Relaxed surfaces of LiC4V4 (I4/mmm)

Miller indices refer to the conventional cell with roughly a = 2.9 Å, c = 21.2 Å. A slab's termination, or an adsorbate's site, needn't be the most stable one. Unless it was free, the lattice is the bulk crystal's, which may come from another functional.

A (110) slab (20 C, 5 Li and 20 V atoms), relaxed in r2SCAN:
45
Lattice="4.116 0 0 -2.058 10.4764 0 0 0 22.792" pbc="T T F"
Li 0 0 6.871
C 0 2.105 7.238
C 2.058 4.195 7.178
C 0 6.281 7.178
C 2.058 8.371 7.238
V 2.058 2.303 7.423
V 0 4.234 7.38
V 2.058 6.242 7.38
V 0 8.173 7.423
Li 2.058 0 9.245
C 2.058 2.089 9.328
C 0 4.178 9.329
V 2.058 4.256 9.342
V 0 6.22 9.342
C 2.058 6.298 9.329
C 0 8.387 9.328
V 0 2.237 9.385
V 2.058 8.24 9.385
Li 0 0 11.396
C 0 2.069 11.396
V 2.058 2.243 11.396
V 0 4.242 11.396
C 2.058 4.158 11.396
V 2.058 6.234 11.396
C 0 6.318 11.396
V 0 8.234 11.396
C 2.058 8.407 11.396
V 0 2.237 13.408
V 2.058 8.24 13.408
Li 2.058 0 13.547
C 2.058 2.089 13.464
C 0 4.178 13.463
V 2.058 4.256 13.45
V 0 6.22 13.45
C 2.058 6.298 13.463
C 0 8.387 13.464
V 2.058 2.303 15.369
V 0 4.234 15.413
V 2.058 6.242 15.413
V 0 8.173 15.369
C 0 2.105 15.554
C 2.058 4.195 15.614
C 0 6.281 15.614
C 2.058 8.371 15.554
Li 0 0 15.921

A (001) slab (4 C, 1 Li and 4 V atoms), relaxed in r2SCAN with the first 2 atoms held:
9
Lattice="2.9105 0 0 0 2.9105 0 0 0 22.9507" pbc="T T F"
C 1.455 1.455 11.446
V 0 0 11.524
Li 0 0 7.338
C 0 0 9.381
V 1.455 1.455 9.512
V 1.455 1.455 13.503
C 0 0 13.598
V 0 0 15.504
C 1.455 1.455 15.677

A (112) slab (48 C, 12 Li and 48 V atoms), relaxed in r2SCAN:
108
Lattice="4.116 0 0 0 21.3532 0 0 0 26.6765" pbc="T T F"
Li 0 0.039 7.325
C 0 2.083 7.621
C 0 12.925 7.635
V 2.058 13.053 7.822
V 2.058 2.251 7.867
C 2.058 4.134 8
C 2.058 14.931 8.001
V 0 4.129 8.204
V 0 14.911 8.209
C 0 6.17 8.395
C 0 16.955 8.44
V 2.058 6.1 8.588
V 2.058 16.877 8.625
C 2.058 8.195 8.832
C 2.058 18.974 8.866
V 0 7.978 8.983
Li 2.058 10.274 9.03
V 0 18.753 9.06
Li 2.058 20.939 9.38
C 2.058 12.363 9.619
C 2.058 1.652 9.695
V 0 12.52 9.708
V 0 1.772 9.783
C 0 3.705 10.093
V 2.058 3.761 10.15
C 0 14.433 10.079
V 2.058 14.5 10.139
V 0 5.702 10.519
C 2.058 5.78 10.495
C 2.058 16.504 10.526
V 0 16.435 10.557
V 2.058 7.672 10.925
C 0 7.836 10.897
V 2.058 18.39 11.007
C 0 18.547 10.969
Li 0 9.904 11.246
Li 0 20.575 11.371
C 0 1.254 11.724
C 0 11.946 11.662
V 2.058 12.1 11.705
V 2.058 1.398 11.778
C 2.058 3.294 12.134
V 0 3.376 12.099
C 2.058 13.985 12.112
V 0 14.075 12.084
V 2.058 5.328 12.482
C 0 5.396 12.54
V 2.058 16.022 12.512
C 0 16.085 12.569
V 0 7.281 12.908
C 2.058 7.444 12.925
V 0 17.966 12.981
C 2.058 18.124 12.989
Li 2.058 9.486 13.29
Li 2.058 20.163 13.387
C 2.058 11.526 13.687
V 0 11.684 13.696
C 2.058 0.853 13.752
V 0 1.015 13.768
C 0 2.9 14.137
C 0 13.564 14.108
V 2.058 2.968 14.194
V 2.058 13.628 14.165
C 2.058 5.003 14.543
V 0 4.921 14.577
V 0 15.575 14.592
C 2.058 15.664 14.564
V 2.058 6.898 14.898
C 0 7.043 14.952
V 2.058 17.549 14.972
C 0 17.704 15.014
Li 0 9.075 15.306
Li 0 19.746 15.43
C 0 11.103 15.708
V 2.058 11.259 15.669
C 0 0.461 15.779
V 2.058 0.624 15.752
V 0 13.215 16.119
C 2.058 2.517 16.182
V 0 2.594 16.158
C 2.058 13.145 16.15
V 2.058 4.535 16.527
V 2.058 15.15 16.538
C 0 4.592 16.583
C 0 15.216 16.598
V 0 6.524 16.893
C 2.058 6.645 16.981
V 0 17.129 16.969
C 2.058 17.287 17.057
Li 2.058 8.71 17.297
V 0 10.896 17.616
Li 2.058 19.376 17.647
V 0 0.318 17.693
C 2.058 0.102 17.844
C 2.058 10.676 17.811
V 2.058 2.197 18.089
V 2.058 12.772 18.051
C 0 12.695 18.236
C 0 2.127 18.281
V 0 4.168 18.472
V 0 14.739 18.467
C 2.058 4.163 18.677
C 2.058 14.718 18.675
V 2.058 6.046 18.81
V 2.058 16.597 18.854
C 0 16.725 19.042
C 0 6.214 19.055
Li 0 8.258 19.352

A (112) slab (24 C, 6 Li and 24 V atoms), relaxed in r2SCAN with the first 21 atoms held:
54
Lattice="4.116 0 0 0 10.6766 0 0 0 26.2745" pbc="T T F"
V 2.058 7.681 10.886
C 0 7.837 10.917
Li 0 9.883 11.319
C 0 1.253 11.721
V 2.058 1.408 11.751
C 2.058 3.294 12.122
V 0 3.371 12.137
V 2.058 5.322 12.52
C 0 5.399 12.535
V 0 7.285 12.906
C 2.058 7.44 12.936
Li 2.058 9.487 13.338
C 2.058 0.856 13.74
V 0 1.012 13.771
C 0 2.897 14.141
V 2.058 2.974 14.156
V 0 4.926 14.54
C 2.058 5.002 14.555
V 2.058 6.888 14.925
C 0 7.043 14.956
Li 0 9.09 15.358
Li 0 0.066 7.288
C 0 2.103 7.616
V 2.058 2.262 7.863
C 2.058 4.148 8.005
V 0 4.141 8.205
C 0 6.184 8.394
V 2.058 6.111 8.583
C 2.058 8.227 8.812
V 0 8.003 8.992
Li 2.058 10.233 9.314
C 2.058 1.651 9.686
V 0 1.783 9.778
C 0 3.71 10.1
V 2.058 3.773 10.149
V 0 5.709 10.523
C 2.058 5.783 10.497
V 2.058 0.619 15.733
C 0 0.461 15.762
V 0 2.584 16.141
C 2.058 2.511 16.167
V 2.058 4.521 16.527
C 0 4.589 16.579
V 0 6.5 16.922
C 2.058 6.652 17.006
Li 2.058 8.712 17.576
V 0 0.297 17.673
C 2.058 0.086 17.822
V 2.058 2.174 18.079
C 0 2.094 18.267
V 0 4.139 18.463
C 2.058 4.124 18.674
V 2.058 6.001 18.819
C 0 6.135 19

A (114) slab (24 C, 6 Li and 24 V atoms), relaxed in r2SCAN:
54
Lattice="4.116 0 0 2.058 11.2559 0 0 0 26.443" pbc="T T F"
C 4.116 2.086 7.282
V 2.058 2.186 7.491
C 2.058 4.009 7.981
V 4.116 3.96 8.18
Li 4.116 10.456 8.479
C 4.116 5.93 8.755
V 2.058 5.821 8.926
C 2.058 1.21 9.145
V 4.116 1.364 9.269
C 2.058 7.853 9.529
V 4.116 7.593 9.677
C 4.116 3.168 9.945
V 2.058 3.224 10.017
Li 2.058 9.72 10.369
C 2.058 5.132 10.738
V 4.116 5.059 10.759
C 4.116 0.44 11.079
V 2.058 0.58 11.146
V 2.058 6.91 11.53
C 4.116 7.066 11.522
C 2.058 2.38 11.874
V 4.116 2.465 11.867
Li 4.116 9.003 12.263
V 2.058 4.316 12.612
C 4.116 4.368 12.676
C 4.116 10.937 13.004
V 2.058 11.088 13.041
V 4.116 6.156 13.402
C 2.058 6.307 13.439
C 4.116 1.62 13.766
V 2.058 1.672 13.831
Li 2.058 8.241 14.18
V 4.116 3.523 14.576
C 2.058 3.608 14.569
C 2.058 10.178 14.921
V 4.116 10.334 14.913
V 2.058 5.408 15.297
C 4.116 5.548 15.364
C 2.058 0.856 15.705
V 4.116 0.929 15.684
Li 4.116 7.524 16.074
V 2.058 2.764 16.426
C 4.116 2.82 16.498
V 2.058 9.651 16.766
C 4.116 9.391 16.914
V 4.116 4.624 17.174
C 2.058 4.778 17.298
V 2.058 0.167 17.517
C 4.116 0.058 17.688
Li 2.058 6.788 17.964
V 4.116 2.028 18.263
C 2.058 1.979 18.462
V 2.058 3.802 18.952
C 4.116 3.902 19.161

A (118) slab (28 C, 7 Li and 28 V atoms), relaxed in r2SCAN with the first 31 atoms held:
63
Lattice="4.116 0 0 2.058 13.3237 0 0 0 28.1648" pbc="T T F"
V 4.116 3.629 11.46
C 2.058 3.691 11.509
C 2.058 0.732 11.801
V 4.116 0.794 11.85
C 4.116 11.149 12.135
V 2.058 11.273 12.232
Li 2.058 8.238 12.464
V 2.058 5.202 12.696
C 4.116 5.326 12.794
V 2.058 2.358 13.079
C 4.116 2.419 13.127
C 2.058 12.784 13.42
V 4.116 12.846 13.468
C 2.058 9.878 13.753
V 4.116 10.002 13.851
Li 4.116 6.966 14.082
V 4.116 3.93 14.314
C 2.058 4.054 14.412
C 2.058 1.148 14.745
V 4.116 1.086 14.697
C 4.116 11.513 15.038
V 2.058 11.574 15.086
C 4.116 8.606 15.371
V 2.058 8.73 15.469
Li 2.058 5.694 15.701
V 2.058 2.659 15.932
C 4.116 2.783 16.03
V 4.116 13.138 16.315
C 2.058 13.2 16.363
C 2.058 10.241 16.656
V 4.116 10.303 16.704
C 4.116 1.745 7.308
V 2.058 1.785 7.547
Li 4.116 12.141 7.594
C 2.058 3.386 8.534
V 4.116 3.279 8.712
C 2.058 0.407 8.884
V 4.116 0.463 9.018
Li 2.058 10.797 9.29
C 4.116 5.022 9.8
V 2.058 4.859 9.939
C 4.116 2.02 10.177
V 2.058 2.051 10.273
C 2.058 12.418 10.514
V 4.116 12.516 10.603
Li 4.116 9.445 10.933
C 2.058 6.639 11.112
V 4.116 6.356 11.159
V 4.116 7.578 17.008
C 2.058 7.284 17.057
Li 4.116 4.446 17.347
V 4.116 1.388 17.531
C 2.058 1.564 17.681
V 2.058 11.86 17.886
C 4.116 11.901 17.974
V 2.058 9.085 18.24
C 4.116 8.918 18.363
V 2.058 0.14 19.103
C 4.116 0.244 19.258
V 4.116 10.675 19.467
C 2.058 10.562 19.642
V 2.058 12.212 20.588
C 4.116 12.243 20.802
